Relaxed surfaces of AuSi2P3 (Imm2)

Miller indices refer to the conventional cell with roughly a = 11.3 Å, b = 3.8 Å, c = 5.3 Å. A slab's termination, or an adsorbate's site, needn't be the most stable one. Unless it was free, the lattice is the bulk crystal's, which may come from another functional.

A (010) slab (6 Au, 18 P and 12 Si atoms), relaxed in r2SCAN:
36
Lattice="5.4629 0 0 0 11.2415 0 0 0 23.5519" pbc="T T F"
P 0.919 5.621 6.336
P 1.482 2.086 7.015
P 1.482 9.155 7.015
Au 0.354 0 7.465
Si 0.46 3.936 7.684
Si 0.46 7.306 7.684
Au 2.161 5.621 8.692
P 3.894 0 8.868
Si 2.674 1.867 8.862
Si 2.674 9.375 8.862
P 4.026 3.792 9.026
P 4.026 7.45 9.026
Au 5.415 0 10.8
P 1.343 1.988 10.765
P 1.343 9.253 10.765
Si 5.342 3.762 10.91
P 1.142 5.621 10.919
Si 5.342 7.479 10.91
P 3.874 0 12.633
Si 2.61 1.859 12.641
Si 2.61 9.383 12.641
P 4.075 3.633 12.787
Au 2.684 5.621 12.752
P 4.075 7.609 12.787
P 1.294 1.829 14.526
P 1.294 9.412 14.526
Si 5.406 3.754 14.689
P 1.162 5.621 14.684
Si 5.406 7.488 14.689
Au 4.892 0 14.86
Si 3.191 1.685 15.868
Si 3.191 9.556 15.868
Au 3.086 5.621 16.087
P 4.214 3.535 16.537
P 4.214 7.707 16.537
P 3.65 0 17.215

A (001) slab (10 Au, 30 P and 20 Si atoms), relaxed in r2SCAN with the first 20 atoms held:
60
Lattice="7.4655 0 0 0 11.2415 0 0 0 27.9029" pbc="T T F"
Au 0 0 12.599
Au 3.733 0 12.599
Si 0 3.763 12.573
Si 3.733 3.763 12.573
Si 0 7.478 12.573
Si 3.733 7.478 12.573
P 0 5.621 13.758
P 3.733 5.621 13.758
P 0 1.971 13.967
P 3.733 1.971 13.967
P 0 9.271 13.967
P 3.733 9.271 13.967
Si 1.866 1.858 15.304
Si 5.599 1.858 15.304
Au 1.866 5.621 15.33
Au 5.599 5.621 15.33
Si 1.866 9.384 15.304
Si 5.599 9.384 15.304
P 1.866 0 16.49
P 5.599 0 16.49
P 1.94 5.621 7.404
P 5.9 5.621 7.678
Au 3.75 0 7.94
Si 0.206 4.317 7.938
Si 0.206 6.925 7.938
P 0.067 2.134 8.449
P 3.767 2.309 8.385
P 3.767 8.933 8.385
P 0.067 9.108 8.449
Si 1.979 1.854 9.746
Si 5.564 1.869 9.739
Si 1.979 9.388 9.746
Si 5.564 9.372 9.739
Au 1.617 5.621 9.853
Au 5.61 5.621 10.058
P 1.855 0 11.011
P 5.642 0 10.986
P 1.867 3.626 11.222
P 1.867 7.615 11.222
P 5.591 3.579 11.261
P 5.591 7.663 11.261
P 5.6 3.642 16.671
P 1.869 3.662 16.738
P 1.869 7.579 16.738
P 5.6 7.599 16.671
Au 0.021 0 18.01
Au 3.709 0 18.011
Si 3.792 3.688 18.096
Si 7.411 3.687 18.095
Si 3.792 7.554 18.096
Si 7.411 7.555 18.095
P 4.089 5.621 19.262
P 7.113 5.621 19.259
P 0.166 1.979 19.538
P 3.574 1.979 19.538
P 0.166 9.262 19.538
P 3.574 9.263 19.538
Si 5.603 1.185 19.783
Si 5.603 10.057 19.783
Au 1.868 5.621 19.906

A (101) slab (3 Au, 9 P and 6 Si atoms), relaxed in r2SCAN with the first 6 atoms held:
18
Lattice="3.7328 0 0 1.8664 6.2493 0 0 0 27.5468" pbc="T T F"
Au 3.733 2.393 12.023
P 3.733 4.764 12.393
Si 1.866 5.247 13.645
P 3.733 1.218 14.115
Si 1.866 1.905 15.269
P 1.866 4.094 15.523
P 3.733 2.773 7.22
Au 3.733 0.49 7.716
Si 1.866 2.847 8.582
P 1.866 5.033 9.277
Si 3.733 5.817 10.377
P 1.866 1.777 10.592
Au 3.733 4.71 17.077
P 1.866 0.898 17.268
Si 3.733 1.274 18.557
Si 1.866 4.669 19.056
P 3.733 3.396 19.237
P 3.733 0.116 20.357

A (110) slab (8 Au, 24 P and 16 Si atoms), relaxed in r2SCAN:
48
Lattice="5.4629 0 0 0 11.845 0 0 0 28.3903" pbc="T T F"
P 1.593 2.298 7.723
P 4.171 7.978 7.755
Au 0.066 0.535 7.987
P 3.418 11.476 8.162
P 1.253 5.728 8.382
Si 0.554 3.774 8.998
Si 3.353 9.473 9.05
Si 5.426 7.253 9.348
Si 2.671 1.352 9.397
P 4.134 3.041 10.181
P 1.387 8.94 10.162
Au 2.385 4.844 10.427
Au 5.11 10.73 10.409
P 1.31 0.692 11.209
P 4.073 6.596 11.196
Si 5.423 2.414 11.905
Si 2.676 8.297 11.881
P 3.895 10.113 12.398
P 1.185 4.184 12.474
Si 2.646 0.03 12.967
Si 5.373 5.938 12.975
P 4.082 1.69 13.6
P 1.348 7.605 13.593
Au 5.451 9.505 14.144
Au 2.72 3.557 14.246
P 4.079 5.457 14.797
P 1.35 11.372 14.791
Si 5.377 1.188 15.423
Si 2.642 7.124 15.416
P 3.916 8.879 15.916
P 1.164 2.949 15.992
Si 5.407 4.766 16.509
Si 2.691 10.648 16.485
P 4.042 0.525 17.181
P 1.342 6.466 17.194
Au 2.378 2.332 17.982
Au 5.116 8.218 17.964
P 4.119 4.122 18.229
P 1.403 10.021 18.209
Si 2.695 5.809 19.042
Si 5.402 11.71 18.993
Si 0.622 3.589 19.34
Si 3.285 9.289 19.392
P 3.984 7.334 20.009
P 0.686 1.586 20.228
Au 2.797 0.683 20.403
P 1.439 5.085 20.635
P 4.324 10.764 20.668
